Relaxed structures from a DFT study of a free-standing (0001) film of 4 cation layers cut from hexagonal (P-3m1) La2O3; indexed on a 3.9 × 3.9 × 6.1 Å cell, 2×2 cell, with 3 H2O taken up on each face per 53 Å² cell

They can include metastable forms, forms that only their symmetry keeps from distorting, and reference structures, such as a clean host or a free molecule. Many lattices were held, and may come from another functional. Learned potentials proposed many of the starting structures, and made any amorphous part.

A film (12 H, 16 La and 30 O atoms), relaxed in r2SCAN+rVV10:
58
Lattice="7.8549 0 0 3.9274 6.8025 0 0 0 28.2" pbc="T T F"
H 0.629 0.31 7.027
H 3.345 0.366 7.021
H 1.933 2.689 7.024
O 0.288 0.142 7.91
O 3.659 0.156 7.906
O 1.959 3.068 7.908
O 5.895 3.39 8.339
La 9.823 5.657 8.544
La 4.097 2.304 9.334
La 7.734 2.376 9.337
La 5.855 5.49 9.338
O 5.979 0.774 9.809
O 3.587 4.623 9.809
O 8.119 4.772 9.808
H 2.146 3.71 10.574
H 8.047 6.478 10.572
H 11.417 6.783 10.575
O 0.489 0.178 11
O 3.514 0.315 10.99
O 1.887 2.871 10.997
O 5.897 3.392 11.216
La 5.845 1.213 12.463
La 7.809 4.436 12.462
La 4.035 4.526 12.462
La 1.968 1.123 12.74
O 9.823 5.659 12.951
O 7.814 2.225 13.248
O 3.926 2.313 13.246
O 5.947 5.635 13.248
O 5.844 1.147 14.954
O 7.865 4.469 14.955
O 3.977 4.557 14.955
O 1.968 1.124 15.25
La 9.823 5.658 15.462
La 3.983 2.346 15.739
La 7.757 2.257 15.739
La 5.947 5.569 15.739
O 5.896 3.391 16.985
O 9.898 3.912 17.208
O 8.271 6.466 17.206
O 11.297 6.599 17.207
H 3.743 0.306 17.627
H 1.789 3.071 17.628
H 4.299 6.797 17.628
O 3.672 2.009 18.391
O 8.203 2.156 18.393
O 5.81 6.007 18.392
La 5.936 1.291 18.865
La 4.055 4.406 18.866
La 7.693 4.477 18.865
La 1.967 1.123 19.657
O 5.895 3.391 19.862
O 9.832 3.711 20.294
O 8.132 6.624 20.293
O 11.503 6.64 20.294
H 9.857 4.089 21.179
H 8.447 6.413 21.177
H 11.164 6.472 21.178

A film (12 H, 16 La and 30 O atoms), relaxed in r2SCAN+rVV10:
58
Lattice="7.8549 0 0 3.9274 6.8025 0 0 0 28.2" pbc="T T F"
H 1.98 2.683 7.003
H 0.695 0.426 7.171
H 3.264 0.43 7.176
H 5.903 3.282 7.164
O 1.979 3.019 7.902
O 0.328 0.149 8.015
O 3.63 0.152 8.02
O 5.905 3.32 8.124
La 9.835 5.572 8.661
La 3.928 2.297 9.537
La 7.88 2.292 9.533
La 5.908 5.505 9.457
O 3.724 4.629 9.766
O 8.088 4.63 9.766
O 5.911 0.658 9.98
H 8.321 6.741 10.66
H 11.354 6.74 10.664
O 1.972 2.564 10.818
O 0.426 0.104 11.113
O 3.545 0.116 11.115
O 5.907 3.378 11.119
La 5.894 1.227 12.528
La 4.011 4.526 12.463
La 7.824 4.504 12.457
La 1.98 1.14 12.729
O 9.838 5.663 12.991
O 3.957 2.315 13.247
O 7.839 2.283 13.246
O 5.93 5.607 13.246
O 5.882 1.167 14.987
O 7.873 4.508 14.967
O 3.974 4.555 14.969
O 1.981 1.141 15.277
La 9.837 5.671 15.494
La 5.944 5.582 15.742
La 7.787 2.296 15.758
La 3.998 2.353 15.76
O 5.91 3.414 17.001
O 9.897 3.921 17.221
O 8.289 6.494 17.227
O 11.319 6.601 17.231
H 0.39 0.013 17.649
H 3.742 0.314 17.648
H 1.804 3.081 17.654
O 3.682 2.036 18.411
O 8.213 2.17 18.41
O 5.831 6.027 18.414
La 5.948 1.309 18.879
La 4.07 4.426 18.885
La 7.704 4.496 18.883
La 1.981 1.143 19.678
O 5.908 3.41 19.88
O 9.843 3.733 20.311
O 8.146 6.646 20.312
O 11.516 6.66 20.313
H 9.866 4.113 21.193
H 8.463 6.438 21.195
H 11.177 6.493 21.197
